Relaxed structures: Immm Na2PtO2(001) on Pnnm CaCl2(110)

8 cells of Na2PtO2(001) on 3 of CaCl2(110), with [010] along [1-10]; the film is strained by −0.9% and −1.2% in the plane and +1.1% along its normal. The learned potential PET-MAD placed the film on the substrate, for up to three pairs of terminations. DFT then relaxed up to 6 Å on each side of the interface, with the rest of the substrate held and the rest of the film rigid, and the same atoms of each slab alone.

The interface (30 Ca, 60 Cl, 64 Na, 64 O and 32 Pt atoms), relaxed in r2SCAN+rVV10:
250
Lattice="0 8.9644 0 -12.4273 0 0 0 0 53.76" pbc="T T F"
Cl -8.287 4.214 6.901
Cl -4.144 4.214 6.901
Cl -0.002 4.214 6.901
Cl -10.357 0.99 8.039
Cl -6.215 0.99 8.039
Cl -2.072 0.99 8.039
Ca -10.358 3.805 8.517
Ca -6.216 3.805 8.517
Ca -2.073 3.805 8.517
Ca -8.287 8.3 8.7
Ca -4.144 8.3 8.7
Ca -0.002 8.3 8.7
Cl -10.356 6.577 8.993
Cl -6.213 6.577 8.993
Cl -2.071 6.577 8.993
Cl -8.286 3.454 10.37
Cl -4.144 3.454 10.37
Cl -0.001 3.454 10.37
Cl -8.285 8.745 11.323
Cl -4.143 8.745 11.323
Cl 0 8.745 11.323
Cl -10.356 5.679 12.794
Cl -6.214 5.679 12.794
Cl -2.071 5.679 12.794
Ca -8.285 3.914 13.073
Ca -4.142 3.914 13.073
Ca 0 3.914 13.073
Ca -10.356 8.396 13.073
Ca -6.214 8.396 13.073
Ca -2.071 8.396 13.073
Cl -10.356 2.15 13.353
Cl -6.214 2.15 13.353
Cl -2.071 2.15 13.353
Cl -8.285 8.192 14.848
Cl -4.142 8.192 14.848
Cl 0 8.192 14.848
Cl -8.285 4.308 15.776
Cl -4.142 4.308 15.776
Cl 0 4.308 15.776
Cl -10.356 1.386 17.272
Cl -6.214 1.386 17.272
Cl -2.071 1.386 17.272
Ca -10.356 4.104 17.552
Ca -6.214 4.104 17.552
Ca -2.071 4.104 17.552
Ca -8.285 8.586 17.552
Ca -4.142 8.586 17.552
Ca 0 8.586 17.552
Cl -10.356 6.821 17.831
Cl -6.214 6.821 17.831
Cl -2.071 6.821 17.831
Cl -8.285 3.899 19.326
Cl -4.142 3.899 19.326
Cl 0 3.899 19.326
Cl -8.285 0.015 20.255
Cl -4.142 0.015 20.255
Cl 0 0.015 20.255
Cl -10.356 6.058 21.75
Cl -6.214 6.058 21.75
Cl -2.071 6.058 21.75
Ca -8.285 4.293 22.03
Ca -4.142 4.293 22.03
Ca 0 4.293 22.03
Ca -10.356 8.775 22.03
Ca -6.214 8.775 22.03
Ca -2.071 8.775 22.03
Cl -10.356 2.528 22.309
Cl -6.214 2.528 22.309
Cl -2.071 2.528 22.309
Cl -4.162 8.605 23.746
Cl -8.293 8.538 23.886
Cl -12.387 8.657 23.951
Cl -12.406 4.724 24.636
Cl -8.314 4.806 24.585
Cl -4.091 4.838 24.58
Ca -6.16 3.701 25.901
Ca -2.113 3.781 26.04
Ca -10.324 3.775 26.097
Cl -2.358 0.933 26.447
Cl -6.288 0.993 26.726
Cl -10.051 1.051 26.666
Cl -6.059 6.436 26.904
Ca -8.254 8.06 27.044
Ca -12.423 8.615 27.049
Cl -10.524 6.415 27.11
Cl -1.866 6.42 27.211
Cl -0.076 2.972 27.536
Cl -8.126 3.788 27.64
Cl -4.186 3.495 27.672
Ca -4.175 8.302 27.718
Na -2.414 1.921 29.228
Na -8.787 1.67 29.255
Na -12.239 6.097 29.277
O -8.762 8.203 29.322
O -12.046 8.533 29.321
Na -5.741 1.837 29.379
Na -9.145 5.751 29.51
Na -5.992 5.965 29.549
O -5.656 8.387 29.518
O -2.746 8.49 29.519
Na -2.748 6.059 29.737
Na -11.78 1.919 29.837
O -5.862 3.872 30.105
O -2.65 3.909 30.105
O -9.002 3.644 30.236
O -11.972 4.119 30.184
Pt -10.405 8.404 30.642
Pt -7.294 8.366 30.776
Pt -1.108 8.526 30.772
Pt -4.204 8.464 30.936
Pt -4.261 3.971 31.349
Pt -7.385 3.886 31.422
Pt -1.139 4.047 31.421
Pt -10.483 3.966 31.516
O -8.909 8.365 32.03
O -11.912 8.59 32.016
O -5.823 8.48 32.224
O -2.581 8.497 32.221
Na -8.906 1.699 32.739
O -5.796 4.024 32.687
O -2.726 4.015 32.695
Na -12.009 6.309 32.749
Na -5.795 1.773 32.789
Na -2.694 1.787 32.757
O -8.901 3.908 32.8
O -12.059 4.12 32.801
Na -8.888 6.152 32.808
Na -5.792 6.231 32.797
Na -2.691 6.241 32.84
Na -12.029 1.852 32.871
Na -10.429 8.482 33.985
Na -7.33 8.464 34.044
Na -4.232 8.493 34.059
Na -1.131 8.511 34.069
Na -4.26 4.005 34.336
Na -10.471 4.008 34.399
Na -7.333 3.98 34.367
Na -1.185 4.032 34.373
O -10.458 1.693 34.53
O -7.354 1.687 34.529
O -4.244 1.717 34.528
O -1.144 1.731 34.531
O -10.46 6.313 34.528
O -7.352 6.282 34.53
O -4.247 6.299 34.532
O -1.137 6.323 34.533
Pt -12.013 1.764 35.858
Pt -8.906 1.764 35.858
Pt -5.8 1.764 35.858
Pt -2.693 1.764 35.858
Pt -12.013 6.247 35.858
Pt -8.906 6.247 35.858
Pt -5.8 6.247 35.858
Pt -2.693 6.247 35.858
O -10.46 1.764 37.194
O -7.353 1.764 37.194
O -4.246 1.764 37.194
O -1.139 1.764 37.194
O -10.46 6.246 37.194
O -7.353 6.246 37.194
O -4.246 6.246 37.194
O -1.139 6.246 37.194
Na -10.46 4.005 37.522
Na -7.353 4.005 37.522
Na -4.246 4.005 37.522
Na -1.139 4.005 37.522
Na -10.46 8.488 37.522
Na -7.353 8.488 37.522
Na -4.246 8.488 37.522
Na -1.139 8.488 37.522
Na -12.013 1.764 38.919
Na -8.906 1.764 38.919
Na -5.799 1.764 38.919
Na -2.693 1.764 38.919
Na -12.013 6.247 38.919
Na -8.906 6.247 38.919
Na -5.799 6.247 38.919
Na -2.693 6.247 38.919
O -12.013 4.005 39.247
O -8.906 4.005 39.247
O -5.799 4.005 39.247
O -2.693 4.005 39.247
O -12.013 8.488 39.247
O -8.906 8.488 39.247
O -5.799 8.488 39.247
O -2.693 8.488 39.247
Pt -10.46 4.005 40.583
Pt -7.353 4.005 40.583
Pt -4.246 4.005 40.583
Pt -1.139 4.005 40.583
Pt -10.46 8.488 40.583
Pt -7.353 8.488 40.583
Pt -4.246 8.488 40.583
Pt -1.139 8.488 40.583
O -12.013 4.005 41.919
O -8.906 4.005 41.919
O -5.799 4.005 41.919
O -2.693 4.005 41.919
O -12.013 8.487 41.919
O -8.906 8.487 41.919
O -5.799 8.487 41.919
O -2.693 8.487 41.919
Na -12.007 1.764 42.276
Na -8.9 1.764 42.276
Na -5.793 1.764 42.276
Na -2.686 1.764 42.276
Na -12.007 6.246 42.276
Na -8.9 6.246 42.276
Na -5.793 6.246 42.276
Na -2.686 6.246 42.276
Na -10.462 4.006 43.638
Na -7.356 4.006 43.638
Na -4.249 4.006 43.638
Na -1.142 4.006 43.638
Na -10.462 8.489 43.638
Na -7.356 8.489 43.638
Na -4.249 8.489 43.638
Na -1.142 8.489 43.638
O -10.454 1.766 44.022
O -7.347 1.766 44.022
O -4.24 1.766 44.022
O -1.133 1.766 44.022
O -10.454 6.248 44.022
O -7.347 6.248 44.022
O -4.24 6.248 44.022
O -1.133 6.248 44.022
Pt -12.008 1.763 45.365
Pt -8.902 1.763 45.365
Pt -5.795 1.763 45.365
Pt -2.688 1.763 45.365
Pt -12.008 6.245 45.365
Pt -8.902 6.245 45.365
Pt -5.795 6.245 45.365
Pt -2.688 6.245 45.365
O -10.455 1.773 46.678
O -7.348 1.773 46.678
O -4.241 1.773 46.678
O -1.135 1.773 46.678
O -10.455 6.255 46.678
O -7.348 6.255 46.678
O -4.241 6.255 46.678
O -1.135 6.255 46.678
Na -10.461 4.014 46.86
Na -7.354 4.014 46.86
Na -4.248 4.014 46.86
Na -1.141 4.014 46.86
Na -10.461 8.497 46.86
Na -7.354 8.497 46.86
Na -4.248 8.497 46.86
Na -1.141 8.497 46.86

The strained slab of Immm Na2PtO2(001) alone (64 Na, 64 O and 32 Pt atoms), relaxed in r2SCAN+rVV10:
160
Lattice="0 8.9644 0 -12.4273 0 0 0 0 30.72" pbc="T T F"
Na -12.016 1.778 6.75
Na -5.802 1.777 6.75
Na -12.025 6.26 6.749
Na -5.812 6.259 6.75
Na -8.909 1.776 6.75
Na -2.696 1.776 6.751
Na -8.918 6.258 6.752
Na -2.705 6.258 6.75
O -12.008 4.02 6.907
O -8.901 4.018 6.908
O -5.794 4.018 6.907
O -2.687 4.018 6.907
O -12.01 8.502 6.907
O -8.903 8.5 6.908
O -5.797 8.5 6.908
O -2.69 8.5 6.907
Pt -10.455 4.013 8.229
Pt -7.348 4.012 8.229
Pt -4.241 4.012 8.229
Pt -1.134 4.013 8.229
Pt -10.457 8.495 8.229
Pt -7.35 8.495 8.229
Pt -4.243 8.495 8.229
Pt -1.137 8.495 8.229
O -12.008 4.006 9.571
O -8.901 4.005 9.572
O -5.794 4.005 9.571
O -2.688 4.005 9.571
O -12.01 8.489 9.572
O -8.903 8.487 9.572
O -5.797 8.488 9.571
O -2.69 8.487 9.572
Na -12.007 1.766 9.95
Na -8.901 1.764 9.95
Na -5.794 1.765 9.95
Na -2.687 1.765 9.95
Na -12.007 6.248 9.949
Na -5.793 6.247 9.949
Na -2.687 6.247 9.95
Na -8.9 6.247 9.95
Na -10.454 4.005 11.31
Na -7.347 4.005 11.309
Na -4.24 4.005 11.31
Na -1.133 4.005 11.309
Na -10.456 8.487 11.31
Na -7.349 8.487 11.309
Na -4.242 8.487 11.31
Na -1.136 8.487 11.31
O -10.455 1.764 11.666
O -7.348 1.763 11.666
O -4.241 1.763 11.666
O -1.134 1.764 11.666
O -10.455 6.246 11.666
O -7.348 6.245 11.666
O -4.241 6.246 11.666
O -1.134 6.246 11.666
Pt -12.008 1.761 12.995
Pt -8.901 1.761 12.995
Pt -5.795 1.761 12.995
Pt -2.688 1.761 12.995
Pt -12.008 6.243 12.995
Pt -8.901 6.243 12.995
Pt -5.795 6.243 12.995
Pt -2.688 6.243 12.995
O -10.455 1.761 14.331
O -7.348 1.761 14.331
O -4.241 1.761 14.331
O -1.134 1.761 14.331
O -10.455 6.243 14.331
O -7.348 6.243 14.331
O -4.241 6.243 14.331
O -1.134 6.243 14.331
Na -10.455 4.002 14.66
Na -7.348 4.002 14.66
Na -4.241 4.002 14.66
Na -1.134 4.002 14.66
Na -10.455 8.484 14.66
Na -7.348 8.484 14.66
Na -4.241 8.484 14.66
Na -1.134 8.484 14.66
Na -12.008 1.761 16.056
Na -8.901 1.761 16.056
Na -5.795 1.761 16.056
Na -2.688 1.761 16.056
Na -12.008 6.243 16.056
Na -8.901 6.243 16.056
Na -5.795 6.243 16.056
Na -2.688 6.243 16.056
O -12.008 4.002 16.384
O -8.901 4.002 16.384
O -5.795 4.002 16.384
O -2.688 4.002 16.384
O -12.008 8.484 16.384
O -8.901 8.484 16.384
O -5.795 8.484 16.384
O -2.688 8.484 16.384
Pt -10.455 4.002 17.72
Pt -7.348 4.002 17.72
Pt -4.241 4.002 17.72
Pt -1.134 4.002 17.72
Pt -10.455 8.484 17.72
Pt -7.348 8.484 17.72
Pt -4.241 8.484 17.72
Pt -1.134 8.484 17.72
O -12.008 4.002 19.056
O -8.901 4.002 19.056
O -5.795 4.002 19.056
O -2.688 4.002 19.056
O -12.008 8.484 19.056
O -8.901 8.484 19.056
O -5.795 8.484 19.056
O -2.688 8.484 19.056
Na -12.002 1.761 19.413
Na -8.895 1.761 19.413
Na -5.788 1.761 19.413
Na -2.681 1.761 19.413
Na -12.002 6.243 19.413
Na -8.895 6.243 19.413
Na -5.788 6.243 19.413
Na -2.681 6.243 19.413
Na -10.457 4.003 20.775
Na -7.351 4.003 20.775
Na -4.244 4.003 20.775
Na -1.137 4.003 20.775
Na -10.457 8.486 20.775
Na -7.351 8.486 20.775
Na -4.244 8.486 20.775
Na -1.137 8.486 20.775
O -10.449 1.763 21.159
O -7.342 1.763 21.159
O -4.235 1.763 21.159
O -1.128 1.763 21.159
O -10.449 6.245 21.159
O -7.342 6.245 21.159
O -4.235 6.245 21.159
O -1.128 6.245 21.159
Pt -12.004 1.76 22.502
Pt -8.897 1.76 22.502
Pt -5.79 1.76 22.502
Pt -2.683 1.76 22.502
Pt -12.004 6.242 22.502
Pt -8.897 6.242 22.502
Pt -5.79 6.242 22.502
Pt -2.683 6.242 22.502
O -10.45 1.77 23.816
O -7.343 1.77 23.816
O -4.237 1.77 23.816
O -1.13 1.77 23.816
O -10.45 6.252 23.816
O -7.343 6.252 23.816
O -4.237 6.252 23.816
O -1.13 6.252 23.816
Na -10.456 4.011 23.997
Na -7.349 4.011 23.997
Na -4.243 4.011 23.997
Na -1.136 4.011 23.997
Na -10.456 8.493 23.997
Na -7.349 8.493 23.997
Na -4.243 8.493 23.997
Na -1.136 8.493 23.997
